Relaxed surfaces of BSb4Cu15S20 (I-4)

Miller indices refer to the conventional cell with roughly a = 11.9 Å, c = 10.6 Å. A slab's termination, or an adsorbate's site, needn't be the most stable one. Unless it was free, the lattice is the bulk crystal's, which may come from another functional.

A (312) slab (3 B, 45 Cu, 60 S and 12 Sb atoms), relaxed in r2SCAN with the first 60 atoms held:
120
Lattice="9.8994 0 0 1.4856 24.505 0 0 0 21.647" pbc="T T F"
S 6.987 2.448 6.143
S 10.596 20.89 6.12
S 3.48 1.305 6.194
S 0.78 3.759 6.178
S 5.593 12.087 6.189
S 9.379 13.357 6.165
S 6.355 15.92 6.194
S 9.779 17.046 6.236
S 3.615 18.311 6.217
S 7.903 23.252 6.156
S 11.364 24.495 6.181
S 4.22 4.961 6.268
S 7.755 6.321 6.262
S 1.676 7.625 6.313
S 2.274 10.694 6.333
S 4.282 21.917 6.283
S 4.677 8.615 6.381
S 8.458 9.755 6.37
S 2.899 14.61 6.439
S 7.068 19.543 6.425
Cu 7.814 0.444 6.801
Cu 2.162 22.515 6.83
Cu 1.296 1.608 6.857
Cu 4.907 2.963 6.893
Cu 2.159 5.501 6.86
Cu 9.426 7.834 6.913
Cu 6.341 10.068 6.925
Cu 10.019 11.223 6.863
Cu 3.477 12.531 6.914
Sb 7.141 13.79 6.907
Cu 10.703 15.084 6.931
Sb 1.396 18.761 6.934
Cu 8.453 21.149 6.914
Sb 8.463 4.157 6.955
Cu 5.524 6.587 6.957
B 2.878 8.983 7.024
Sb 5.723 23.69 7.015
Cu 4.229 16.242 7.078
Cu 7.703 17.556 7.095
Cu 5.024 19.908 7.122
S 2.861 8.969 8.946
S 7.761 0.465 9.148
S 1.232 1.51 9.2
S 5.027 2.803 9.246
S 2.098 5.423 9.198
S 9.341 7.748 9.217
S 9.862 11.362 9.217
S 8.444 21.101 9.248
S 2.34 22.382 9.153
S 5.634 6.38 9.294
S 6.332 10.276 9.254
S 3.683 12.711 9.262
S 10.595 15.305 9.251
S 8.455 4.052 9.417
S 7.116 13.883 9.363
S 4.467 16.564 9.366
S 7.508 17.584 9.372
S 1.361 18.768 9.377
S 5.087 19.711 9.397
S 5.757 23.632 9.476
Cu 3.522 7.024 9.95
Cu 0.858 9.361 9.943
Cu 4.185 10.562 9.936
Cu 5.706 0.794 10.045
Cu 9.912 5.718 10.035
Sb 1.415 13.111 10.043
Cu 8.457 15.634 10.05
B 5.687 17.946 9.98
Cu 2.972 20.338 9.999
Cu 9.129 1.984 10.112
Cu 6.316 4.428 10.139
Cu 7.786 11.795 10.069
Cu 4.993 14.44 10.06
Cu 2.285 16.776 10.072
Cu 9.057 19.088 10.086
Cu 6.382 21.452 10.136
Cu 3.557 24.066 10.065
Sb 2.772 3.218 10.205
Sb 9.996 22.833 10.196
Sb 7.108 8.133 10.291
S 5.695 17.971 11.92
S 9.762 5.639 12.312
S 3.572 6.666 12.255
S 0.691 9.245 12.268
S 4.332 10.347 12.26
Cu 3.585 18.586 12.338
Cu 7.053 19.713 12.305
S 2.824 20.641 12.308
S 3.583 24.419 12.34
S 5.744 1.105 12.406
S 8.784 2.116 12.416
S 7.859 11.663 12.367
S 5.021 14.215 12.364
S 8.579 15.51 12.369
Cu 6.413 15.92 12.368
S 2.244 16.816 12.388
S 9.256 19.285 12.366
S 6.446 21.853 12.411
B 6.972 2.477 12.465
S 6.335 4.214 12.468
Cu 2.197 10.845 12.466
S 1.483 12.96 12.56
Cu 9.194 13.401 12.602
Cu 2.867 14.707 12.551
Cu 9.781 0.081 12.754
Cu 3.601 1.739 12.794
Cu 4.082 4.404 12.83
Cu 5.04 8.25 12.822
Cu 10.578 21.019 12.849
Cu 7.912 23.506 12.8
Cu 0.488 3.598 12.918
Cu 7.634 6.008 12.915
Cu 8.421 9.527 12.862
Sb 1.444 7.19 13.439
Sb 5.672 12.065 13.455
Sb 9.963 17.206 13.521
Sb 4.246 22.305 13.484
S 9.928 23.003 13.479
S 7.065 7.993 13.652
S 2.447 3.315 13.799

A (312) slab with NH3 added as an adsorbate (3 B, 45 Cu, 3 H, 1 N, 60 S and 12 Sb atoms), relaxed in r2SCAN with the first 60 atoms held:
124
Lattice="9.8994 0 0 1.4856 24.505 0 0 0 21.647" pbc="T T F"
S 6.987 2.448 6.143
S 10.596 20.89 6.12
S 3.48 1.305 6.194
S 0.78 3.759 6.178
S 5.593 12.087 6.189
S 9.379 13.357 6.165
S 6.355 15.92 6.194
S 9.779 17.046 6.236
S 3.615 18.311 6.217
S 7.903 23.252 6.156
S 11.364 24.495 6.181
S 4.22 4.961 6.268
S 7.755 6.321 6.262
S 1.676 7.625 6.313
S 2.274 10.694 6.333
S 4.282 21.917 6.283
S 4.677 8.615 6.381
S 8.458 9.755 6.37
S 2.899 14.61 6.439
S 7.068 19.543 6.425
Cu 7.814 0.444 6.801
Cu 2.162 22.515 6.83
Cu 1.296 1.608 6.857
Cu 4.907 2.963 6.893
Cu 2.159 5.501 6.86
Cu 9.426 7.834 6.913
Cu 6.341 10.068 6.925
Cu 10.019 11.223 6.863
Cu 3.477 12.531 6.914
Sb 7.141 13.79 6.907
Cu 10.703 15.084 6.931
Sb 1.396 18.761 6.934
Cu 8.453 21.149 6.914
Sb 8.463 4.157 6.955
Cu 5.524 6.587 6.957
B 2.878 8.983 7.024
Sb 5.723 23.69 7.015
Cu 4.229 16.242 7.078
Cu 7.703 17.556 7.095
Cu 5.024 19.908 7.122
S 2.861 8.969 8.946
S 7.761 0.465 9.148
S 1.232 1.51 9.2
S 5.027 2.803 9.246
S 2.098 5.423 9.198
S 9.341 7.748 9.217
S 9.862 11.362 9.217
S 8.444 21.101 9.248
S 2.34 22.382 9.153
S 5.634 6.38 9.294
S 6.332 10.276 9.254
S 3.683 12.711 9.262
S 10.595 15.305 9.251
S 8.455 4.052 9.417
S 7.116 13.883 9.363
S 4.467 16.564 9.366
S 7.508 17.584 9.372
S 1.361 18.768 9.377
S 5.087 19.711 9.397
S 5.757 23.632 9.476
Cu 3.522 7.035 9.939
Cu 0.855 9.366 9.946
Cu 4.182 10.567 9.927
Sb 2.759 3.222 10.019
Cu 9.903 5.727 10.041
Sb 1.413 13.112 10.048
B 5.685 17.947 9.977
Cu 2.971 20.333 10.004
Cu 5.717 0.806 10.075
Cu 9.118 1.98 10.105
Cu 7.786 11.795 10.07
Cu 4.99 14.437 10.051
Cu 8.459 15.634 10.053
Cu 2.284 16.778 10.071
Cu 9.058 19.088 10.098
Cu 6.37 21.459 10.123
Cu 3.557 24.057 10.06
Cu 6.323 4.422 10.203
Sb 9.996 22.824 10.198
Sb 7.101 8.132 10.293
S 5.682 17.983 11.917
S 3.664 6.898 12.247
S 9.871 5.666 12.337
S 0.678 9.289 12.272
S 4.342 10.44 12.255
Cu 3.567 18.564 12.33
Cu 7.101 19.672 12.287
S 2.767 20.601 12.317
S 5.882 0.944 12.37
S 8.935 1.981 12.379
S 7.857 11.674 12.374
S 5.029 14.258 12.358
S 8.582 15.534 12.375
Cu 6.425 15.953 12.379
S 2.234 16.8 12.389
S 9.299 19.329 12.374
S 6.459 21.803 12.396
S 3.515 24.217 12.361
S 6.514 4.164 12.492
Cu 4.361 4.781 12.498
Cu 2.196 10.869 12.48
Cu 3.697 1.175 12.553
S 2.774 3.21 12.561
Cu 0.574 3.555 12.556
S 1.473 12.979 12.572
Cu 9.186 13.42 12.607
Cu 2.872 14.702 12.563
B 7.104 2.346 12.911
Cu 5.195 8.455 12.871
Cu 8.402 9.537 12.903
Cu 11.246 24.434 12.942
Cu 7.749 5.988 12.981
Cu 10.557 21.127 12.972
Cu 7.988 23.353 12.958
Sb 1.51 7.275 13.434
Sb 5.681 12.129 13.463
Sb 9.971 17.234 13.523
Sb 4.266 22.152 13.507
S 7.138 7.947 13.753
S 9.915 23.001 13.934
N 7.145 2.229 14.516
H 7.469 1.291 14.768
H 6.218 2.374 14.915
H 7.785 2.915 14.913

A (312) slab with NH3 added as an adsorbate (3 B, 45 Cu, 3 H, 1 N, 60 S and 12 Sb atoms), relaxed in r2SCAN with the first 60 atoms held:
124
Lattice="9.8994 0 0 1.4856 24.505 0 0 0 21.647" pbc="T T F"
S 7.115 8.055 5.354
Sb 9.977 17.126 5.613
Sb 4.268 22.172 5.629
Sb 1.501 7.347 5.711
Sb 5.691 12.131 5.69
Cu 7.73 6.128 6.178
Cu 5.178 8.427 6.277
Cu 8.426 9.553 6.255
Cu 9.209 13.356 6.525
Cu 10.655 20.798 6.546
S 5.854 1.149 6.645
Cu 3.661 1.303 6.612
S 8.868 2.152 6.65
B 7.061 2.537 6.635
S 2.704 3.304 6.621
Cu 0.53 3.706 6.634
S 6.482 4.289 6.619
S 1.488 12.963 6.561
Cu 2.888 14.669 6.573
S 9.94 22.885 6.626
Cu 7.821 23.507 6.639
Cu 9.81 0.128 6.653
Cu 4.316 4.835 6.686
Cu 2.226 10.87 6.663
Cu 3.597 18.444 6.746
S 9.835 5.798 6.827
S 7.845 11.664 6.805
S 5.034 14.235 6.832
S 8.588 15.454 6.772
Cu 6.448 15.909 6.768
S 2.218 16.748 6.8
S 9.223 19.165 6.785
Cu 7.055 19.678 6.795
S 2.913 20.513 6.834
S 6.432 21.794 6.761
S 3.585 24.255 6.799
S 3.627 6.947 6.934
S 0.677 9.336 6.906
S 4.358 10.438 6.893
S 5.711 17.945 7.192
Cu 6.348 4.39 8.946
Cu 5.722 0.814 8.993
Cu 9.087 2.005 8.973
Sb 7.108 8.131 9.049
Sb 2.757 3.227 9.14
Cu 9.899 5.699 9.113
Cu 7.796 11.825 9.113
Sb 1.424 13.122 9.103
Cu 8.439 15.621 9.082
Cu 2.306 16.794 9.146
B 5.693 17.951 9.113
Cu 9.078 19.069 9.102
Cu 6.353 21.469 9.089
Cu 3.589 24.077 9.113
Cu 3.54 7.032 9.244
Cu 0.856 9.387 9.239
Cu 4.16 10.563 9.214
Cu 5.002 14.453 9.165
Cu 2.964 20.302 9.162
Sb 9.996 22.82 9.16
S 5.753 23.632 9.709
S 8.46 4.076 9.764
S 4.466 16.561 9.772
S 7.515 17.589 9.766
S 1.367 18.782 9.775
S 5.088 19.714 9.763
S 7.738 0.482 9.946
S 1.239 1.521 9.94
S 5.031 2.805 9.899
S 9.867 11.344 9.924
S 3.686 12.696 9.893
S 7.119 13.873 9.915
S 10.608 15.327 9.857
S 8.438 21.106 9.931
S 2.098 5.44 9.961
S 5.64 6.415 9.978
S 9.337 7.753 10.039
S 6.347 10.24 10.027
S 2.358 22.377 9.968
S 2.872 8.971 10.105
B 2.873 8.97 12.05
Cu 7.712 17.601 12.033
Cu 5.027 19.919 12.039
Cu 4.211 16.267 12.053
Sb 8.468 4.164 12.224
Cu 3.437 12.527 12.216
Cu 10.748 15.12 12.17
Sb 1.4 18.783 12.215
Sb 5.724 23.695 12.161
Cu 7.816 0.45 12.298
Cu 1.306 1.619 12.289
Cu 4.915 2.96 12.255
Cu 2.178 5.486 12.284
Cu 5.534 6.581 12.282
Cu 9.401 7.85 12.316
Cu 6.333 10.018 12.312
Cu 10.01 11.193 12.259
Cu 8.464 21.173 12.254
Cu 2.171 22.519 12.289
Sb 7.145 13.786 12.489
S 2.921 14.614 12.725
S 7.072 19.571 12.738
S 1.681 7.617 12.784
S 4.636 8.598 12.78
S 2.267 10.667 12.764
S 4.22 4.94 12.923
S 8.451 9.773 12.888
S 5.516 12.029 12.939
S 9.494 13.353 12.899
S 6.333 16.011 12.911
S 9.786 17.055 12.889
S 3.612 18.327 12.938
S 4.28 21.925 12.885
S 11.363 24.5 12.924
S 3.483 1.314 12.966
S 6.995 2.441 13.003
S 0.791 3.76 12.984
S 7.761 6.312 12.978
S 10.607 20.91 13.034
S 7.913 23.276 13.002
N 7.17 13.763 14.962
H 7.484 12.858 15.296
H 6.242 13.942 15.329
H 7.803 14.473 15.309

A (312) slab (3 B, 45 Cu, 60 S and 12 Sb atoms), relaxed in r2SCAN with the first 60 atoms held:
120
Lattice="9.8994 0 0 1.4856 24.505 0 0 0 21.647" pbc="T T F"
S 6.987 2.448 6.143
S 10.596 20.89 6.12
S 3.48 1.305 6.194
S 0.78 3.759 6.178
S 5.593 12.087 6.189
S 9.379 13.357 6.165
S 6.355 15.92 6.194
S 9.779 17.046 6.236
S 3.615 18.311 6.217
S 7.903 23.252 6.156
S 11.364 24.495 6.181
S 4.22 4.961 6.268
S 7.755 6.321 6.262
S 1.676 7.625 6.313
S 2.274 10.694 6.333
S 4.282 21.917 6.283
S 4.677 8.615 6.381
S 8.458 9.755 6.37
S 2.899 14.61 6.439
S 7.068 19.543 6.425
Cu 7.814 0.444 6.801
Cu 2.162 22.515 6.83
Cu 1.296 1.608 6.857
Cu 4.907 2.963 6.893
Cu 2.159 5.501 6.86
Cu 9.426 7.834 6.913
Cu 6.341 10.068 6.925
Cu 10.019 11.223 6.863
Cu 3.477 12.531 6.914
Sb 7.141 13.79 6.907
Cu 10.703 15.084 6.931
Sb 1.396 18.761 6.934
Cu 8.453 21.149 6.914
Sb 8.463 4.157 6.955
Cu 5.524 6.587 6.957
B 2.878 8.983 7.024
Sb 5.723 23.69 7.015
Cu 4.229 16.242 7.078
Cu 7.703 17.556 7.095
Cu 5.024 19.908 7.122
S 2.861 8.969 8.946
S 7.761 0.465 9.148
S 1.232 1.51 9.2
S 5.027 2.803 9.246
S 2.098 5.423 9.198
S 9.341 7.748 9.217
S 9.862 11.362 9.217
S 8.444 21.101 9.248
S 2.34 22.382 9.153
S 5.634 6.38 9.294
S 6.332 10.276 9.254
S 3.683 12.711 9.262
S 10.595 15.305 9.251
S 8.455 4.052 9.417
S 7.116 13.883 9.363
S 4.467 16.564 9.366
S 7.508 17.584 9.372
S 1.361 18.768 9.377
S 5.087 19.711 9.397
S 5.757 23.632 9.476
Cu 3.521 7.035 9.937
Cu 0.855 9.365 9.947
Cu 4.183 10.567 9.927
Sb 2.759 3.22 9.991
Cu 9.903 5.728 10.034
Cu 8.459 15.634 10.049
B 5.687 17.946 9.978
Cu 2.973 20.336 9.993
Cu 5.705 0.793 10.072
Cu 9.126 1.978 10.117
Cu 7.786 11.795 10.068
Sb 1.413 13.111 10.052
Cu 4.991 14.437 10.051
Cu 2.284 16.777 10.071
Cu 9.061 19.085 10.086
Cu 6.376 21.452 10.127
Cu 3.558 24.052 10.06
Cu 6.318 4.432 10.178
Sb 9.993 22.832 10.202
Sb 7.101 8.132 10.297
S 5.7 17.977 11.918
S 3.649 6.891 12.242
S 9.867 5.676 12.319
S 0.672 9.281 12.273
S 4.337 10.439 12.254
Cu 3.583 18.52 12.35
Cu 7.091 19.691 12.295
S 2.816 20.565 12.302
S 5.896 0.978 12.432
S 8.882 1.996 12.446
Cu 4.342 4.77 12.441
S 7.848 11.658 12.371
S 5.031 14.251 12.357
S 8.584 15.503 12.369
Cu 6.432 15.943 12.376
S 2.235 16.777 12.387
S 9.285 19.268 12.363
S 6.477 21.824 12.399
S 3.512 24.215 12.356
Cu 3.695 1.185 12.491
B 7.075 2.392 12.488
S 2.742 3.207 12.489
Cu 0.541 3.559 12.492
S 6.498 4.151 12.506
Cu 2.191 10.856 12.483
S 1.471 12.964 12.577
Cu 9.185 13.391 12.611
Cu 2.874 14.679 12.569
Cu 5.174 8.447 12.861
Cu 8.394 9.521 12.894
Cu 10.599 20.996 12.93
Cu 8.049 23.368 12.896
Cu 11.214 24.427 12.873
Cu 7.752 5.981 12.954
Sb 1.5 7.266 13.44
Sb 5.678 12.123 13.467
Sb 9.968 17.191 13.527
Sb 4.273 22.155 13.507
S 7.12 7.931 13.722
S 9.971 22.887 13.805

A (122) slab (4 B, 60 Cu, 80 S and 16 Sb atoms), relaxed in r2SCAN with the first 80 atoms held:
160
Lattice="15.8856 0 0 -7.0949 24.9188 0 0 0 20.4354" pbc="T T F"
S 8.329 6.688 9.013
Cu -0.009 0.041 9.109
S 3.154 3.171 9.091
Cu 8.778 2.605 9.183
Cu 5.402 3.763 9.185
Cu 10.465 7.419 9.194
S 4.802 8.203 9.218
S 6.657 13.125 9.217
S 1.215 20.496 9.2
Sb 3.542 21.182 9.221
S -5.755 23.131 9.166
S 9.951 0.611 9.32
Sb 12.3 1.249 9.312
S -0.356 4.157 9.319
Cu 1.774 4.978 9.289
S 11.779 5.566 9.258
Sb -1.748 6.153 9.301
Cu 7.072 8.575 9.257
S 1.122 9.592 9.286
Cu 3.35 9.988 9.251
S -1.895 10.68 9.308
B 0 11.208 9.289
Cu -3.378 12.392 9.324
Cu 8.835 13.833 9.344
S 3.221 14.288 9.309
S -0.535 15.537 9.312
Sb 1.791 16.248 9.323
Cu -1.774 17.438 9.289
S 4.948 19.201 9.309
Cu -3.547 23.667 9.289
S 6.641 24.205 9.272
S 6.647 1.844 9.429
S 10.23 11.974 9.427
Cu 5.403 15.012 9.423
S -3.973 16.883 9.356
Cu 10.462 18.66 9.37
Cu 7.142 19.79 9.373
S -2.18 21.853 9.423
Cu 0.021 22.417 9.455
S 8.329 17.872 9.55
S 0.386 12.292 10.885
S 9.282 3.816 11.039
Cu 7.933 5.645 10.982
S 11.097 8.775 10.963
S 0.368 1.181 11.073
Sb 2.694 1.868 11.094
S 5.793 4.891 11.144
Cu 0.835 8.209 11.056
Cu -2.541 9.367 11.058
S 3.836 11.17 11.131
Cu 2.522 13.023 11.067
S -3.141 13.807 11.091
Cu -0.871 14.179 11.13
Cu 11.293 15.592 11.124
S -1.285 18.729 11.09
Cu 6.294 0.476 11.246
Cu 11.49 4.353 11.162
S 2.009 6.215 11.193
Sb 4.358 6.853 11.184
S 7.587 9.761 11.191
Cu 9.716 10.582 11.162
Sb 6.195 11.757 11.174
S 9.065 15.196 11.158
S 6.048 16.284 11.181
B 7.943 16.812 11.162
Cu 4.565 17.996 11.197
Cu 0.893 19.437 11.216
S -4.722 19.892 11.181
S 7.408 21.141 11.185
Sb -6.152 21.852 11.195
S 3.969 22.487 11.228
Cu 6.169 23.042 11.162
Cu 2.519 24.264 11.243
S -2.995 24.805 11.181
S 12.857 2.538 11.296
Cu -0.827 3.102 11.327
S -1.296 7.448 11.302
S 2.288 17.578 11.3
Cu -2.54 20.616 11.296
S 0.387 23.476 11.423
Sb 6.274 0.782 7.208
Sb 9.821 10.866 7.215
Sb -4.288 15.756 7.152
Sb -2.608 20.725 7.224
S 3.937 22.455 7.234
S 0.462 1.272 7.304
S 12.649 2.512 7.312
S 9.361 14.823 7.336
S 2.216 17.404 7.273
S -1.439 18.582 7.334
S 8.96 3.99 7.364
S 6.084 5.037 7.392
S -1.329 7.531 7.378
S 11.049 8.784 7.439
S 7.602 9.876 7.432
S -3.114 13.626 7.39
S -4.842 19.763 7.425
S -3.081 24.791 7.362
S 4.023 11.216 7.452
S 5.858 16.186 7.531
S 7.523 21.063 7.534
S 0.301 23.558 7.48
S 2.312 6.371 7.59
S 0.377 12.205 7.721
Cu 2.55 1.452 7.783
Cu 14.814 2.676 7.826
Cu 0.664 18.914 7.78
Cu 6.074 22.606 7.848
Cu 11.087 4 7.863
B 7.807 5.286 7.94
Cu 4.441 6.411 7.904
Cu 0.791 7.838 7.95
Cu 6.12 11.417 7.883
Cu -1.029 13.888 7.949
Cu 4.344 17.645 7.868
Cu 9.622 21.34 7.925
Cu 2.411 23.939 7.883
Cu 13.149 9.17 7.951
Cu 2.519 12.629 8.022
Cu 7.949 16.371 7.978
Cu -0.312 10.897 12.45
Cu 8.767 13.508 12.527
Cu 5.21 14.667 12.468
Cu 1.57 15.848 12.54
Cu 10.477 18.245 12.476
Cu 6.825 19.434 12.477
Cu 3.201 20.826 12.534
B -0.098 22.091 12.523
Cu 12.195 0.849 12.616
Cu 5.269 3.32 12.589
Cu 1.575 4.584 12.607
Cu 13.926 5.804 12.643
Cu 6.935 8.236 12.627
Cu 3.297 9.594 12.58
Cu -3.45 23.2 12.63
Cu 8.723 24.537 12.588
S 8.319 17.837 12.714
S 3.11 14.354 12.818
S 1.204 9.446 12.927
S 8.443 6.703 12.954
S 10.097 11.842 13.03
S -0.519 15.424 13.038
S -3.958 16.713 13.045
S 4.752 19.413 12.983
S 6.627 24.307 12.978
S 10.076 0.607 13.092
S 6.692 1.758 13.115
S 3.114 3.067 13.116
S 11.801 5.54 13.084
S -2.391 10.549 13.054
S 6.65 13.093 13.107
S 1.067 20.8 13.066
S -1.812 21.834 13.107
S -0.482 4.326 13.159
Sb 10.661 7.697 13.181
S 4.799 8.068 13.198
S -5.599 23.063 13.187
Sb 8.908 2.739 13.271
Sb -3.521 12.692 13.293
Sb -1.683 17.563 13.266

A (122) slab (4 B, 60 Cu, 80 S and 16 Sb atoms), relaxed in r2SCAN with the first 80 atoms held:
160
Lattice="15.8856 0 0 -7.0949 24.9188 0 0 0 20.4354" pbc="T T F"
Sb 8.908 2.739 5.914
Sb -3.521 12.692 5.892
Sb -1.683 17.563 5.919
S -0.482 4.326 6.027
Sb 10.661 7.697 6.005
S 4.799 8.068 5.987
S -5.599 23.063 5.998
S 10.076 0.607 6.094
S 6.692 1.758 6.071
S 3.114 3.067 6.07
S 11.801 5.54 6.101
S -2.391 10.549 6.131
S 6.65 13.093 6.078
S -0.519 15.424 6.147
S -3.958 16.713 6.141
S 1.067 20.8 6.12
S -1.812 21.834 6.079
S 8.443 6.703 6.232
S 10.097 11.842 6.156
S 4.752 19.413 6.203
S 6.627 24.307 6.208
S 1.204 9.446 6.258
S 3.11 14.354 6.368
Cu 13.926 5.804 6.542
S 8.319 17.837 6.472
Cu 12.195 0.849 6.569
Cu 5.269 3.32 6.597
Cu 1.575 4.584 6.578
Cu 6.935 8.236 6.558
Cu 3.297 9.594 6.605
Cu 1.57 15.848 6.645
Cu -3.45 23.2 6.556
Cu 8.723 24.537 6.597
Cu -0.312 10.897 6.735
Cu 8.767 13.508 6.659
Cu 5.21 14.667 6.717
Cu 10.477 18.245 6.709
Cu 6.825 19.434 6.708
Cu 3.201 20.826 6.651
B -0.098 22.091 6.663
S 0.387 23.476 7.763
Cu 6.294 0.476 7.94
S 12.857 2.538 7.889
Cu -0.827 3.102 7.858
S -1.296 7.448 7.884
S 2.288 17.578 7.886
Cu -2.54 20.616 7.889
Cu 2.519 24.264 7.943
Cu 11.49 4.353 8.024
S 5.793 4.891 8.041
S 2.009 6.215 7.993
Sb 4.358 6.853 8.001
S 7.587 9.761 7.994
Cu 9.716 10.582 8.024
Sb 6.195 11.757 8.012
S 9.065 15.196 8.027
S 6.048 16.284 8.005
B 7.943 16.812 8.024
Cu 4.565 17.996 7.988
Cu 0.893 19.437 7.969
S -4.722 19.892 8.004
S 7.408 21.141 8.001
Sb -6.152 21.852 7.99
S 3.969 22.487 7.957
Cu 6.169 23.042 8.024
S -2.995 24.805 8.004
S 0.368 1.181 8.113
Sb 2.694 1.868 8.092
S 9.282 3.816 8.147
Cu 0.835 8.209 8.129
Cu -2.541 9.367 8.127
S 3.836 11.17 8.054
Cu 2.522 13.023 8.119
S -3.141 13.807 8.094
Cu -0.871 14.179 8.056
Cu 11.293 15.592 8.062
S -1.285 18.729 8.095
Cu 7.933 5.645 8.204
S 11.097 8.775 8.222
S 0.386 12.292 8.3
S 8.342 17.845 9.655
S 6.599 1.813 9.775
S -1.899 10.73 9.831
S 10.213 11.925 9.784
Cu 8.917 13.813 9.847
S -2.24 21.772 9.827
Cu -0.12 22.544 9.836
S 9.893 0.652 9.855
Sb 12.295 1.167 9.884
S -0.338 4.226 9.924
S 11.715 5.657 9.909
S 1.185 9.603 9.895
B -0.002 11.207 9.914
Cu -3.448 12.444 9.913
S -0.6 15.544 9.929
Sb 1.764 16.171 9.888
S -4 16.787 9.877
Cu -1.849 17.47 9.921
Cu 10.533 18.606 9.863
S 5.031 19.134 9.939
S 1.152 20.606 9.936
Cu 8.717 2.604 10.006
Cu 5.374 3.721 10.01
Sb 14.095 6.219 9.96
S 4.829 8.274 10
Cu 7.084 8.702 10.011
S 6.699 13.166 9.994
S 3.278 14.218 9.989
Cu 5.482 15.11 9.951
Cu 7.235 19.824 9.966
Sb 3.529 21.125 9.973
Cu -3.453 23.675 9.971
S 6.727 24.107 9.992
S 3.148 3.262 10.133
Cu 1.804 5.112 10.061
S 8.327 6.779 10.142
Cu 10.481 7.54 10.064
Cu 3.444 10.138 10.097
S -5.69 23.139 10.065
Cu 0.053 0.069 10.167
B 7.809 5.361 11.196
Cu 13.135 9.272 11.233
Cu 7.945 16.359 11.23
Cu 11.077 4.03 11.253
Cu 4.451 6.506 11.308
Cu 0.789 7.9 11.264
Cu 6.154 11.498 11.348
Cu 2.521 12.587 11.252
Cu -1.071 13.87 11.267
Cu 0.647 18.977 11.313
Cu 9.663 21.361 11.284
Cu 2.386 23.958 11.284
Cu 2.561 1.538 11.425
Cu 14.802 2.707 11.351
Cu 4.334 17.616 11.356
Cu 6.083 22.543 11.393
S 0.365 12.208 11.475
S 6.084 5.088 11.734
S 2.341 6.491 11.718
S 12.625 2.536 11.823
S 8.947 4.049 11.774
S -1.335 7.64 11.837
S 11.062 8.847 11.83
S 5.88 16.227 11.834
S -4.866 19.717 11.808
S 7.58 21.064 11.782
S 0.284 23.608 11.793
S 0.475 1.346 11.926
S 7.603 9.93 11.851
S 4.082 11.275 11.904
S -3.144 13.595 11.874
S 9.333 14.783 11.881
S 2.177 17.44 11.869
S -1.428 18.556 11.883
S 3.916 22.461 11.92
S -3.094 24.85 11.867
Sb 6.26 0.838 12.036
Sb 9.821 10.925 12.043
Sb -2.634 20.666 12.036
Sb -4.324 15.72 12.107
